Relaxed point defects in Ca3Mg2Cu2P4 (P-3m1)

Each is one defect in a periodic cell, named by the atoms that it adds and removes. Nearby atoms may have rearranged, and its site needn't be the most stable one. Unless it was free, the lattice is the bulk crystal's, which may come from another functional.

One interstitial N atom (Ca21Cu14Mg14NP28, charge -1), loosely relaxed in r2SCAN:
78
Lattice="8.2085 7.1088 0 -2.0521 10.6631 0 0 0 14.8267" pbc="T T T"
Ca 4.166 7.115 0.02
Ca 8.182 7.124 0.037
Ca 6.18 10.601 0.024
Ca 2.061 10.653 0.001
P 0.038 2.368 1.9
Cu 0.028 4.724 1.912
Cu 4.118 4.701 1.913
P 2.041 5.905 1.904
P 6.161 5.889 1.875
Cu 2.047 8.283 1.924
P 4.101 9.478 1.935
Cu 4.113 11.848 1.928
P 2.063 13.02 1.937
P 6.166 13.047 1.907
Cu 6.169 15.403 1.946
P -0.001 9.475 1.951
Cu 0.024 11.828 1.955
Cu 6.178 8.269 2.196
Ca 3.963 7.012 3.802
Ca 6.168 10.801 3.809
Ca 2.061 3.531 3.888
Ca -0.007 7.099 3.887
Ca 2.076 10.65 3.891
Ca 4.111 14.244 3.89
Ca -2.037 10.67 3.967
P 5.957 8.363 5.049
P 0.006 4.675 5.709
P 4.142 4.775 5.717
P 1.996 8.273 5.675
P 0.059 11.864 5.689
P 4.12 11.872 5.677
P 6.146 15.374 5.685
Mg 4.132 9.438 6.354
Mg -0.001 2.284 6.522
Mg 2.05 5.903 6.496
Mg 6.204 6.038 6.474
N 6.849 7.941 6.503
Mg -0.024 9.486 6.486
Mg 6.18 13.017 6.494
Mg 2.09 13.057 6.494
Mg 2.082 8.288 8.311
Mg 4.141 11.809 8.316
Mg 0.033 4.703 8.369
Mg 4.155 4.744 8.364
Mg 6.321 8.219 8.429
Mg 0.04 11.854 8.367
Mg 6.153 15.391 8.356
P 4.185 9.423 9.051
P 0.024 9.466 9.144
P 2.08 5.92 9.153
P 2.104 13.016 9.157
P 6.184 13.009 9.151
P 0.088 2.384 9.277
P 6.182 5.868 9.269
Ca 0.023 7.095 10.939
Ca 4.127 7.098 10.941
Ca 2.091 10.638 10.926
Ca 6.182 10.647 10.941
Ca 2.102 3.559 10.966
Ca -2.008 10.638 10.978
Ca 4.134 14.184 10.96
Cu 0.016 2.366 12.868
P 0.025 4.729 12.893
P 4.125 4.724 12.894
Cu 2.069 5.927 12.893
Cu 6.172 5.919 12.871
P 2.08 8.282 12.878
P 6.178 8.283 12.881
Cu 0.015 9.474 12.886
Cu 4.118 9.474 12.88
P 0.031 11.825 12.886
P 4.131 11.825 12.877
Cu 2.069 13.018 12.877
Cu 6.175 13.014 12.888
P 6.188 15.382 12.887
Ca 2.066 3.527 14.813
Ca 0.006 7.105 14.82
Ca 4.126 14.214 14.813

One interstitial Na atom (Ca48Cu32Mg32NaP64, charge +1), relaxed in r2SCAN:
177
Lattice="0 0 14.8267 16.417 0 0 8.2085 14.2175 0" pbc="T T T"
Ca 0 0 0
Ca 4.108 0 0
Ca 8.208 0 0
Ca 12.308 0 0
Ca 2.054 3.558 0
Ca 6.155 3.554 0.005
Ca 10.262 3.554 0.005
Ca 14.363 3.558 0
Ca 4.104 7.109 0
Ca 8.208 7.11 0.005
Ca 12.313 7.109 0
Ca 6.154 10.66 0
Ca 10.262 10.66 0
Cu 6.162 1.182 1.947
Cu 10.262 1.182 1.946
P 4.102 2.367 1.949
P 8.208 2.368 1.942
P 12.314 2.367 1.949
Cu 4.109 4.737 1.947
Cu 8.212 4.736 1.947
Cu 12.314 4.737 1.947
P 6.156 5.922 1.942
P 10.26 5.922 1.942
P 14.364 5.922 1.937
P 18.469 5.922 1.937
Cu 6.159 8.288 1.947
Cu 10.264 8.288 1.947
Cu 14.367 8.289 1.936
Cu 18.474 8.289 1.936
P 8.208 9.478 1.949
P 12.312 9.476 1.936
P 16.417 9.476 1.925
P 20.52 9.476 1.937
Cu 16.42 11.846 1.936
P 14.365 13.031 1.937
P 18.468 13.031 1.937
Cu 2.057 1.182 1.951
Cu 14.367 1.182 1.951
P 16.416 2.368 1.953
Cu 16.42 4.738 1.951
Cu 8.212 11.843 1.951
Cu 12.319 11.843 1.95
Cu 20.522 11.843 1.951
P 10.26 13.03 1.953
P 22.572 13.031 1.953
Ca 0.002 0 3.856
Ca 4.123 0.002 3.865
Ca 12.297 0.002 3.865
Ca 2.064 3.567 3.865
Ca 6.164 3.557 3.875
Ca 10.255 3.557 3.875
Ca 14.355 3.567 3.866
Ca 4.103 7.109 3.875
Ca 8.209 7.101 3.876
Ca 12.316 7.109 3.875
Ca 16.418 7.134 3.865
Ca 6.151 10.647 3.866
Ca 10.268 10.646 3.866
Ca 14.388 10.649 3.865
Ca 18.448 10.649 3.865
Ca 16.418 14.214 3.875
P 16.418 4.811 5.642
P 12.377 11.811 5.642
P 20.459 11.811 5.642
P 2.037 1.175 5.728
P 6.158 1.184 5.674
P 10.261 1.185 5.674
P 14.382 1.174 5.727
P 4.106 4.738 5.673
P 8.209 4.739 5.673
P 12.313 4.738 5.674
P 6.157 8.292 5.674
P 10.261 8.293 5.674
P 14.368 8.294 5.674
P 18.468 8.294 5.674
P 16.417 11.845 5.674
P 8.21 11.866 5.727
Mg 16.418 2.522 6.425
Mg 10.394 12.956 6.425
Mg 22.441 12.956 6.425
Mg 4.129 2.382 6.475
Mg 8.209 2.375 6.478
Mg 12.29 2.383 6.475
Mg 6.161 5.921 6.478
Mg 10.257 5.922 6.478
Mg 14.352 5.937 6.48
Mg 18.484 5.937 6.48
Mg 8.209 9.452 6.475
Mg 12.318 9.459 6.481
Mg 16.418 9.478 6.482
Mg 20.517 9.46 6.481
Mg 14.384 13.037 6.481
Mg 18.451 13.038 6.481
Na 0 0 7.409
Mg 6.174 1.18 8.346
Mg 10.241 1.18 8.346
Mg 8.207 4.74 8.344
Mg 4.108 4.757 8.346
Mg 12.307 4.758 8.346
Mg 6.142 8.281 8.346
Mg 10.273 8.281 8.346
Mg 14.368 8.296 8.349
Mg 18.464 8.296 8.349
Mg 16.416 11.843 8.349
Mg 2.183 1.261 8.402
Mg 14.232 1.261 8.402
Mg 16.416 4.766 8.351
Mg 8.207 11.697 8.402
Mg 12.335 11.835 8.351
Mg 20.496 11.835 8.352
P 16.416 2.352 9.099
P 10.243 13.043 9.099
P 22.588 13.043 9.099
P 4.166 2.406 9.184
P 8.208 2.373 9.153
P 12.249 2.407 9.184
P 6.157 5.924 9.153
P 10.257 5.924 9.153
P 14.364 5.925 9.153
P 18.468 5.925 9.153
P 8.207 9.407 9.184
P 12.312 9.479 9.153
P 16.416 9.479 9.153
P 20.519 9.479 9.153
P 14.364 13.033 9.153
P 18.467 13.033 9.153
Ca 8.207 0.003 10.951
Ca 16.415 0.001 10.97
Ca 6.177 3.568 10.962
Ca 10.237 3.568 10.962
Ca 14.357 3.571 10.961
Ca 18.474 3.571 10.96
Ca 4.105 7.108 10.951
Ca 8.207 7.084 10.962
Ca 12.309 7.108 10.951
Ca 16.416 7.116 10.951
Ca 10.27 10.65 10.961
Ca 14.37 10.66 10.951
Ca 18.461 10.66 10.951
Ca 22.561 10.65 10.961
Ca 12.329 14.215 10.961
Ca 20.502 14.216 10.961
P 2.053 1.187 12.873
P 6.157 1.186 12.89
P 10.26 1.187 12.89
P 14.365 1.187 12.873
Cu 4.103 2.374 12.876
Cu 8.205 2.371 12.891
Cu 12.307 2.375 12.876
Cu 16.414 2.374 12.875
P 4.105 4.741 12.89
P 8.209 4.741 12.901
P 12.313 4.742 12.89
P 16.417 4.74 12.878
Cu 6.151 5.928 12.89
Cu 10.258 5.928 12.89
Cu 14.361 5.93 12.88
Cu 18.466 5.93 12.88
P 6.156 8.295 12.89
P 10.261 8.295 12.89
P 14.365 8.295 12.884
P 18.469 8.295 12.884
Cu 8.205 9.479 12.876
Cu 12.311 9.48 12.88
Cu 16.413 9.482 12.879
Cu 20.516 9.481 12.88
P 8.209 11.85 12.873
P 16.417 11.85 12.884
P 12.312 11.851 12.877
P 20.523 11.851 12.877
Cu 10.258 13.035 12.875
Cu 14.363 13.035 12.88
Cu 18.463 13.035 12.88
Cu 22.568 13.036 12.875
Ca 16.417 7.107 14.821
Ca 14.363 10.664 14.821
Ca 18.47 10.664 14.821

One interstitial Li atom (Ca21Cu14LiMg14P28, charge -1), relaxed in r2SCAN:
78
Lattice="8.2085 7.1088 0 -2.0521 10.6631 0 0 0 14.8267" pbc="T T T"
Ca 2.027 3.581 -0.001
Ca 7.855 7.034 0.004
Ca 0.001 7.162 0.002
Li 0.019 11.072 0.032
P 2.025 13.019 1.932
P -0.039 2.387 1.982
Cu -0.019 4.747 1.962
Cu 4.079 4.724 1.962
P 2.025 5.947 1.963
P 6.098 5.927 2
Cu 2.047 8.311 1.984
Cu 6.128 8.304 1.983
P -0.032 9.542 1.954
P 4.11 9.49 2.013
Cu 4.121 11.864 1.974
P 6.141 13.057 1.951
Cu 6.136 15.41 1.965
Cu -0.036 11.925 2.107
Ca 2.021 3.583 3.898
Ca -0.018 7.119 3.873
Ca 4.085 7.116 3.902
Ca 8.186 7.131 3.901
Ca 2.03 10.696 3.897
Ca 6.147 10.683 3.905
Ca 4.09 14.218 3.886
P 4.094 4.741 5.682
P -0.012 4.751 5.69
P 2.039 8.302 5.672
P 6.147 8.295 5.692
P -0.011 11.861 5.692
P 4.096 11.856 5.69
P 6.147 15.404 5.675
Mg -0.011 2.377 6.49
Mg 2.041 5.93 6.477
Mg 6.148 5.924 6.48
Mg -0.013 9.487 6.475
Mg 4.096 9.484 6.478
Mg 2.041 13.035 6.487
Mg 6.147 13.039 6.49
Mg 0.005 4.741 8.34
Mg 4.107 4.734 8.335
Mg 2.058 8.293 8.329
Mg 6.162 8.285 8.344
Mg 0.007 11.847 8.345
Mg 4.112 11.844 8.348
Mg 6.164 15.397 8.337
P 0.004 2.367 9.13
P 2.055 5.925 9.131
P 6.162 5.911 9.135
P 0.007 9.469 9.118
P 4.111 9.473 9.135
P 2.059 13.031 9.141
P 6.165 13.031 9.144
Ca 2.055 3.56 10.932
Ca 4.11 7.082 10.916
Ca -2.021 10.634 10.924
Ca 2.057 10.631 10.923
Ca 6.196 10.649 10.928
Ca 4.116 14.194 10.937
Ca 0.017 7.123 10.955
P 0.019 11.841 12.708
Cu 6.133 5.887 12.815
P 2.087 8.276 12.847
P 6.172 8.266 12.819
Cu 4.154 9.444 12.802
P 4.154 11.825 12.834
Cu 0.015 2.342 12.879
P 0.021 4.719 12.874
P 4.112 4.713 12.875
Cu 2.06 5.926 12.869
Cu 0.025 9.49 12.931
Cu 2.062 13.009 12.873
Cu 6.18 13.034 12.87
P 6.175 15.398 12.866
Ca 4.09 7.092 14.823
Ca 2.435 10.571 14.816
Ca 6.192 10.656 14.824
Ca 4.103 14.197 14.819

One interstitial Li atom (Ca21Cu14LiMg14P28, atomic moments summing to 0.3 μB), loosely relaxed in r2SCAN:
78
Lattice="8.2085 7.1088 0 -2.0521 10.6631 0 0 0 14.8267" pbc="T T T"
Li -0.018 11.825 0.417
P 0.03 2.342 1.918
Cu 6.166 8.276 1.934
P -0.017 9.521 1.922
P 4.124 9.464 1.946
Cu 4.115 11.835 1.931
P 1.998 12.995 1.905
P 6.15 13.03 1.936
Cu 6.157 15.381 1.944
Cu -0.013 4.728 1.955
Cu 4.098 4.709 1.956
P 6.119 5.898 1.952
P 2.034 5.951 1.962
Cu 2.048 8.293 1.962
Cu 0.003 11.837 2.593
Ca 2.032 3.665 3.9
Ca 8.099 7.037 3.896
Ca -0.022 7.114 3.873
Ca 4.107 7.103 3.881
Ca 2.155 10.604 3.901
Ca 6.17 10.65 3.869
Ca 4.101 14.19 3.868
P -0.004 11.841 5.542
P -0.009 4.743 5.678
P 4.101 4.733 5.673
P 2.054 8.283 5.673
P 6.15 8.282 5.683
P 4.113 11.835 5.678
P 6.141 15.39 5.68
Mg 0.008 2.357 6.444
Mg -0.008 9.484 6.439
Mg 2.037 13.014 6.442
Mg 2.046 5.922 6.485
Mg 6.144 5.91 6.493
Mg 4.107 9.466 6.492
Mg 6.152 13.026 6.487
Mg 0.004 4.728 8.333
Mg 4.103 4.723 8.335
Mg 2.053 8.289 8.333
Mg 6.165 8.28 8.34
Mg 0.003 11.839 8.315
Mg 4.107 11.839 8.338
Mg 6.164 15.391 8.335
P 0.014 2.352 9.111
P 2.051 5.917 9.137
P 6.16 5.906 9.142
P 0.003 9.483 9.111
P 4.109 9.471 9.142
P 2.042 13.014 9.116
P 6.161 13.02 9.14
Ca 2.047 3.544 10.934
Ca -0.006 7.124 10.93
Ca 4.104 7.091 10.907
Ca 6.192 10.647 10.927
Ca -2.036 10.653 10.933
Ca 2.046 10.653 10.931
Ca 4.099 14.181 10.927
P 4.102 4.722 12.846
Cu 6.125 5.891 12.802
Cu 2.046 5.957 12.827
P 2.063 8.283 12.847
P 6.172 8.268 12.838
Cu 4.135 9.453 12.801
P 4.126 11.825 12.848
Cu 0.02 2.354 12.929
P 0.007 4.734 12.854
Cu -0.004 9.491 12.938
P 0.008 11.829 12.87
Cu 2.036 13.017 12.913
Cu 6.156 13.023 12.855
P 6.158 15.379 12.852
Ca 2.034 3.802 14.793
Ca 7.985 6.962 14.788
Ca -0.017 7.12 14.815
Ca 4.109 7.098 14.805
Ca 2.272 10.53 14.781
Ca 6.186 10.644 14.81
Ca 4.101 14.184 14.814

One interstitial Li atom (Ca48Cu32LiMg32P64, charge +1), relaxed in r2SCAN:
177
Lattice="0 0 14.8267 16.417 0 0 8.2085 14.2175 0" pbc="T T T"
Ca 0 0 -0.001
Ca 4.108 0 0
Ca 8.208 0 0
Ca 12.309 0 -0.001
Ca 2.054 3.558 0
Ca 6.155 3.554 0.005
Ca 10.261 3.554 0.005
Ca 14.363 3.558 0
Ca 4.104 7.109 0
Ca 8.208 7.11 0.005
Ca 12.313 7.109 0
Ca 6.154 10.66 0
Ca 10.262 10.66 0
Cu 6.161 1.182 1.95
Cu 10.263 1.182 1.95
P 8.208 2.367 1.944
Cu 8.212 4.736 1.95
Cu 12.315 4.736 1.95
P 6.155 5.922 1.944
P 10.26 5.922 1.943
P 14.365 5.922 1.939
P 18.468 5.922 1.939
Cu 14.367 8.289 1.939
Cu 18.473 8.289 1.94
P 12.312 9.476 1.939
P 16.417 9.476 1.929
P 20.521 9.477 1.939
Cu 16.42 11.846 1.939
P 14.364 13.031 1.939
P 18.469 13.031 1.939
Cu 2.056 1.181 1.952
Cu 14.368 1.181 1.952
P 4.1 2.366 1.954
P 12.316 2.366 1.954
P 16.416 2.367 1.952
Cu 4.108 4.736 1.95
Cu 16.42 4.738 1.95
Cu 6.16 8.29 1.95
Cu 10.264 8.29 1.95
P 8.208 9.48 1.954
Cu 8.212 11.844 1.952
Cu 12.318 11.843 1.95
Cu 20.522 11.843 1.95
P 10.26 13.031 1.952
P 22.573 13.031 1.952
Ca 0.001 0 3.866
Ca 2.056 3.565 3.869
Ca 6.161 3.556 3.878
Ca 10.258 3.556 3.878
Ca 14.363 3.564 3.869
Ca 4.103 7.109 3.877
Ca 8.21 7.104 3.878
Ca 12.316 7.109 3.877
Ca 16.418 7.129 3.869
Ca 6.15 10.655 3.87
Ca 10.269 10.654 3.87
Ca 14.385 10.652 3.869
Ca 18.452 10.651 3.869
Ca 12.325 14.214 3.869
Ca 16.418 14.214 3.877
Ca 20.511 14.214 3.869
P 2.013 1.161 5.738
P 6.152 1.184 5.674
P 10.266 1.184 5.674
P 14.405 1.161 5.738
P 4.103 4.734 5.674
P 8.209 4.739 5.672
P 12.316 4.734 5.674
P 16.418 4.793 5.651
P 6.16 8.297 5.674
P 10.259 8.297 5.674
P 14.367 8.293 5.676
P 18.469 8.293 5.676
P 12.362 11.819 5.65
P 16.418 11.846 5.676
P 20.474 11.82 5.651
P 8.21 11.894 5.738
Mg 16.417 2.491 6.448
Mg 10.369 12.971 6.446
Mg 22.467 12.971 6.447
Mg 4.115 2.375 6.479
Mg 8.209 2.373 6.477
Mg 12.303 2.375 6.479
Mg 6.16 5.923 6.477
Mg 10.259 5.922 6.477
Mg 14.355 5.934 6.481
Mg 18.48 5.933 6.482
Mg 8.209 9.467 6.479
Mg 12.317 9.464 6.482
Mg 16.418 9.478 6.484
Mg 20.518 9.464 6.482
Mg 14.38 13.036 6.482
Mg 18.456 13.036 6.482
Li 8.212 14.213 7.379
Mg 6.169 1.182 8.346
Mg 10.247 1.182 8.346
Mg 8.208 4.74 8.343
Mg 4.107 4.753 8.346
Mg 12.308 4.752 8.345
Mg 16.416 4.755 8.349
Mg 6.146 8.284 8.346
Mg 10.269 8.284 8.346
Mg 12.325 11.841 8.349
Mg 20.507 11.84 8.349
Mg 2.151 1.244 8.383
Mg 14.264 1.242 8.382
Mg 14.366 8.295 8.35
Mg 18.465 8.295 8.35
Mg 8.207 11.732 8.383
Mg 16.416 11.845 8.35
P 16.416 2.33 9.092
P 10.224 13.055 9.09
P 22.608 13.054 9.091
P 4.149 2.397 9.176
P 8.208 2.372 9.151
P 12.267 2.396 9.175
P 6.157 5.924 9.151
P 10.259 5.924 9.15
P 14.366 5.921 9.153
P 18.466 5.922 9.153
P 8.208 9.427 9.176
P 12.31 9.483 9.153
P 16.416 9.479 9.155
P 20.522 9.483 9.153
P 14.36 13.033 9.153
P 18.472 13.033 9.153
Ca 4.105 7.108 10.95
Ca 12.309 7.108 10.95
Ca 16.416 7.114 10.95
Ca 14.367 10.662 10.95
Ca 18.464 10.662 10.95
Ca 4.114 0.003 10.957
Ca 8.207 0.004 10.95
Ca 12.3 0.003 10.957
Ca 16.415 0.001 10.956
Ca 2.058 3.564 10.957
Ca 6.173 3.566 10.957
Ca 10.242 3.565 10.957
Ca 14.356 3.563 10.957
Ca 8.207 7.089 10.957
Ca 6.151 10.653 10.957
Ca 10.263 10.653 10.957
P 2.052 1.187 12.875
P 6.157 1.187 12.888
P 10.261 1.187 12.888
P 14.366 1.187 12.874
Cu 4.103 2.374 12.876
Cu 8.205 2.372 12.887
Cu 12.307 2.374 12.876
Cu 16.413 2.373 12.874
P 4.105 4.741 12.888
P 8.209 4.741 12.897
P 12.313 4.741 12.888
P 16.417 4.738 12.873
Cu 6.152 5.928 12.887
Cu 10.258 5.928 12.887
Cu 14.361 5.928 12.877
Cu 18.466 5.928 12.877
P 6.157 8.296 12.888
P 10.261 8.296 12.888
P 14.365 8.295 12.884
P 18.47 8.295 12.884
Cu 8.205 9.48 12.876
Cu 12.31 9.481 12.877
Cu 16.413 9.482 12.877
Cu 20.517 9.481 12.877
P 8.209 11.851 12.874
P 12.31 11.852 12.873
P 16.417 11.85 12.884
P 20.525 11.852 12.873
Cu 10.257 13.036 12.874
Cu 14.362 13.036 12.877
Cu 18.465 13.036 12.877
Cu 22.57 13.036 12.874
Ca 16.417 7.108 14.821
Ca 14.364 10.663 14.821
Ca 18.47 10.664 14.821

One interstitial Zn atom (Ca21Cu14Mg14P28Zn, charge +2), relaxed in r2SCAN:
78
Lattice="8.2085 7.1088 0 -2.0521 10.6631 0 0 0 14.8267" pbc="T T T"
Cu -0.045 4.739 1.842
Cu 2.068 8.21 1.848
Cu 6.213 15.41 1.846
P -0.021 2.356 1.919
P 2.043 5.897 1.911
P 6.164 5.919 1.915
Cu 6.164 8.266 1.914
P 4.11 9.443 1.919
P 0.011 9.461 1.905
P 6.153 13.028 1.906
Cu 4.115 4.715 1.964
Cu 0.004 11.826 1.958
Cu 4.118 11.812 1.956
P 2.053 13.015 2.078
Ca 1.745 3.701 3.796
Ca 2.06 10.31 3.793
Ca 4.398 14.373 3.795
Ca 0.008 0.006 3.855
Ca 0.001 7.093 3.865
Ca 4.124 7.07 3.861
Ca 6.135 10.637 3.858
Zn 2.043 13.026 4.425
P 4.098 4.596 5.621
P 0.108 11.899 5.617
P 3.991 11.896 5.613
P -0.085 4.738 5.695
P 2.075 8.207 5.689
P 6.158 8.278 5.663
P 6.206 15.448 5.692
Mg 0.013 2.357 6.473
Mg 2.032 5.836 6.488
Mg 6.144 5.892 6.47
Mg 0.068 9.493 6.488
Mg 4.091 9.478 6.47
Mg 6.089 13.066 6.49
Mg 2.048 13.015 6.856
Mg -0.04 4.724 8.348
Mg 2.065 8.245 8.346
Mg 6.151 8.277 8.324
Mg 6.176 15.416 8.346
Mg 4.105 4.737 8.452
Mg -0.013 11.832 8.457
Mg 4.108 11.823 8.454
P -0.01 2.352 9.132
P 2.035 5.885 9.141
P 6.156 5.911 9.129
P 0.023 9.466 9.14
P 4.1 9.46 9.13
P 6.137 13.037 9.142
P 2.048 13.02 9.304
Ca -0.009 7.094 10.943
Ca 4.099 7.102 10.95
Ca 2.006 3.555 10.982
Ca 8.191 7.094 10.951
Ca 2.048 10.61 10.982
Ca 6.152 10.641 10.952
Ca 4.128 14.228 10.982
Cu -0.02 2.358 12.873
P -0.01 4.722 12.883
P 4.101 4.716 12.902
Cu 2.041 5.916 12.87
Cu 6.141 5.92 12.872
P 2.048 8.271 12.878
P 6.149 8.276 12.867
Cu -0.018 9.475 12.869
Cu 4.089 9.467 12.873
P -0.002 11.834 12.901
P 4.095 11.833 12.903
Cu 2.038 13.023 12.876
Cu 6.139 13.024 12.871
P 6.154 15.391 12.88
Ca 0.001 0.004 14.791
Ca 2.036 3.542 14.799
Ca -0.001 7.092 14.766
Ca 4.118 7.074 14.791
Ca 2.051 10.628 14.801
Ca 6.132 10.638 14.786
Ca 4.113 14.211 14.802

One interstitial Zn atom (Ca21Cu14Mg14P28Zn), relaxed in r2SCAN:
78
Lattice="8.2085 7.1088 0 -2.0521 10.6631 0 0 0 14.8267" pbc="T T T"
P 0.002 2.373 1.922
Cu 0.014 4.737 1.933
Cu 4.115 4.723 1.927
P 2.057 5.922 1.928
P 6.157 5.92 1.921
Cu 2.073 8.281 1.925
Cu 6.164 8.289 1.921
P 0.007 9.476 1.921
P 4.11 9.478 1.922
Cu 0.023 11.839 1.918
Cu 4.116 11.841 1.928
P 2.056 13.029 1.922
P 6.156 13.031 1.923
Cu 6.168 15.384 1.922
Ca 2.047 3.547 3.848
Ca 4.12 7.095 3.847
Ca -2.046 10.661 3.772
Ca 0.013 7.126 3.853
Ca 2.073 10.654 3.857
Ca 6.155 10.679 3.858
Ca 4.103 14.207 3.864
P 6.184 8.278 5.646
P -0.017 11.82 5.649
P 6.154 15.435 5.638
P 4.041 4.687 5.659
P -0.019 4.813 5.657
P 2.137 8.278 5.661
P 4.109 11.855 5.671
Mg 0.006 2.526 6.5
Mg 6.012 5.847 6.501
Mg 2.046 5.925 6.488
Mg 0.135 9.387 6.502
Mg 4.159 9.486 6.489
Mg 2.031 12.987 6.491
Mg 6.129 13.08 6.49
Zn -2.049 10.66 6.92
Mg 4.107 11.852 8.343
Mg 4.047 4.681 8.368
Mg -0.026 4.809 8.373
Mg 2.129 8.28 8.373
Mg 6.214 8.268 8.375
Mg -0.047 11.815 8.378
Mg 6.147 15.468 8.379
P 4.152 9.482 9.138
P 2.032 12.988 9.139
P 6.126 13.077 9.143
P 0.004 2.457 9.189
P 2.047 5.923 9.151
P 6.062 5.886 9.18
P 0.076 9.432 9.183
Ca 2.04 3.56 10.944
Ca 0 7.108 10.946
Ca 4.097 7.109 10.948
Ca 8.201 7.113 10.92
Ca 2.06 10.653 10.94
Ca 6.155 10.683 10.936
Ca 4.073 14.216 10.938
Cu -0.014 2.382 12.858
P -0.001 4.746 12.889
P 4.098 4.737 12.89
Cu 2.042 5.933 12.871
Cu 6.141 5.933 12.86
P 2.053 8.295 12.886
P 6.157 8.295 12.87
Cu -0.013 9.489 12.859
Cu 4.098 9.491 12.869
P -0.007 11.846 12.869
P 4.1 11.851 12.873
Cu 2.033 13.038 12.866
Cu 6.139 13.047 12.863
P 6.151 15.407 12.867
Ca -0.001 0 14.794
Ca 2.05 3.555 14.808
Ca 0.001 7.109 14.807
Ca 4.106 7.106 14.807
Ca 2.056 10.662 14.804
Ca 6.159 10.669 14.806
Ca 4.101 14.216 14.805

One interstitial Zn atom (Ca21Cu14Mg14P28Zn, charge +1, atomic moments summing to 0.4 μB), relaxed in r2SCAN:
78
Lattice="8.2085 7.1088 0 -2.0521 10.6631 0 0 0 14.8267" pbc="T T T"
P 0 2.378 1.916
Cu 0.012 4.74 1.92
Cu 4.11 4.721 1.918
P 2.056 5.923 1.923
P 6.154 5.917 1.916
Cu 2.078 8.281 1.916
Cu 6.161 8.29 1.905
P 0.012 9.475 1.915
P 4.114 9.478 1.932
Cu 0.025 11.841 1.904
Cu 4.117 11.84 1.925
P 2.053 13.028 1.933
P 6.157 13.036 1.934
Cu 6.168 15.38 1.906
Ca -2.047 10.661 3.683
Ca 2.029 3.558 3.828
Ca 0.027 7.131 3.828
Ca 4.12 7.078 3.828
Ca 2.082 10.645 3.84
Ca 6.162 10.69 3.84
Ca 4.086 14.204 3.844
P 4.028 4.661 5.653
P -0.032 4.841 5.654
P 2.164 8.275 5.655
P 6.228 8.252 5.679
P -0.073 11.799 5.681
P 4.106 11.852 5.676
P 6.156 15.489 5.679
Mg -0.004 2.577 6.522
Mg 5.972 5.822 6.521
Mg 2.049 5.926 6.493
Mg 0.181 9.37 6.521
Mg 4.171 9.489 6.509
Mg 2.022 12.974 6.509
Mg 6.118 13.087 6.509
Zn -2.049 10.66 6.701
Mg 4.043 4.679 8.386
Mg -0.024 4.82 8.388
Mg 2.136 8.276 8.389
Mg 6.2 8.271 8.392
Mg -0.041 11.823 8.394
Mg 4.105 11.851 8.36
Mg 6.155 15.453 8.394
P 0.001 2.438 9.169
P 2.049 5.925 9.163
P 6.09 5.893 9.164
P 0.058 9.445 9.166
P 4.15 9.484 9.153
P 2.03 12.991 9.152
P 6.128 13.074 9.154
Ca 2.041 3.559 10.965
Ca -0.002 7.113 10.966
Ca 4.099 7.109 10.967
Ca 8.202 7.112 10.955
Ca 2.061 10.655 10.959
Ca 6.153 10.683 10.957
Ca 4.08 14.213 10.958
Cu -0.014 2.381 12.867
P -0.003 4.744 12.886
P 4.1 4.736 12.886
Cu 2.041 5.933 12.873
Cu 6.142 5.931 12.868
P 2.054 8.295 12.886
P 6.157 8.293 12.872
Cu -0.011 9.489 12.867
Cu 4.097 9.49 12.873
P -0.005 11.846 12.872
P 4.101 11.85 12.882
Cu 2.035 13.038 12.871
Cu 6.14 13.046 12.87
P 6.152 15.406 12.871
Ca 0 -0.001 14.785
Ca 2.051 3.557 14.8
Ca 0.004 7.108 14.8
Ca 4.104 7.105 14.8
Ca 2.059 10.662 14.801
Ca 6.156 10.67 14.802
Ca 4.1 14.213 14.802

One interstitial Cl atom (Ca21ClCu14Mg14P28, charge -1), loosely relaxed in r2SCAN:
78
Lattice="8.2085 7.1088 0 -2.0521 10.6631 0 0 0 14.8267" pbc="T T T"
Ca 0.001 0 -0.001
Ca 2.047 3.542 0.003
Ca -0.008 7.119 0.002
Ca 4.116 7.113 0.002
P 0.003 2.371 1.933
Cu 0.013 4.728 1.933
Cu 4.119 4.734 1.931
P 2.054 5.924 1.933
P 6.156 5.925 1.932
Cu 2.06 8.284 1.936
P 0.002 9.477 1.934
P 4.099 9.484 1.909
Cu 4.115 11.84 1.916
P 2.06 13.037 1.907
P 6.157 13.026 1.907
Cu 6.167 8.286 1.96
Cu 0.017 11.839 1.961
Cu 6.166 15.391 1.963
Ca 2.08 3.571 3.869
Ca 0.01 7.079 3.871
Ca 4.082 7.115 3.87
Ca -2.047 10.661 3.866
Ca 2.082 10.665 3.868
Ca 6.145 10.682 3.868
Ca 4.098 14.191 3.866
P 6.06 8.353 5.544
P 0.104 11.901 5.542
P 6.151 15.288 5.538
P 0.011 4.723 5.682
P 4.112 4.755 5.682
P 2.032 8.292 5.682
P 4.107 11.85 5.683
Mg 0.006 2.342 6.421
Mg 6.174 5.941 6.422
Mg -0.028 9.487 6.418
Mg 2.05 5.923 6.485
Mg 4.085 9.482 6.475
Mg 2.063 13.045 6.474
Mg 6.161 13.02 6.475
Cl -2.049 10.66 7.411
Mg 4.092 4.727 8.35
Mg -0.005 4.754 8.349
Mg 4.106 11.849 8.339
Mg 2.069 8.291 8.35
Mg 6.183 8.284 8.401
Mg -0.018 11.83 8.404
Mg 6.153 15.432 8.408
P 2.049 5.923 9.141
P 4.124 9.481 9.143
P 2.044 13.016 9.143
P 6.144 13.05 9.143
P 0.003 2.484 9.282
P 6.053 5.871 9.28
P 0.097 9.421 9.286
Ca 2.057 3.581 10.958
Ca 0.013 7.089 10.958
Ca 4.074 7.108 10.957
Ca 8.202 7.112 10.959
Ca 2.076 10.657 10.957
Ca 6.147 10.692 10.953
Ca 4.076 14.201 10.956
Cu -0.01 2.381 12.864
P -0.001 4.745 12.916
P 4.096 4.735 12.917
Cu 2.042 5.932 12.909
Cu 6.139 5.933 12.865
P 2.058 8.288 12.918
P 6.154 8.295 12.89
Cu -0.01 9.486 12.863
Cu 4.097 9.488 12.889
P 0 11.847 12.891
P 4.102 11.848 12.891
Cu 2.037 13.039 12.894
Cu 6.143 13.043 12.891
P 6.153 15.401 12.891
Ca 2.04 10.659 14.823
Ca 6.164 10.654 14.822
Ca 4.11 14.229 14.822
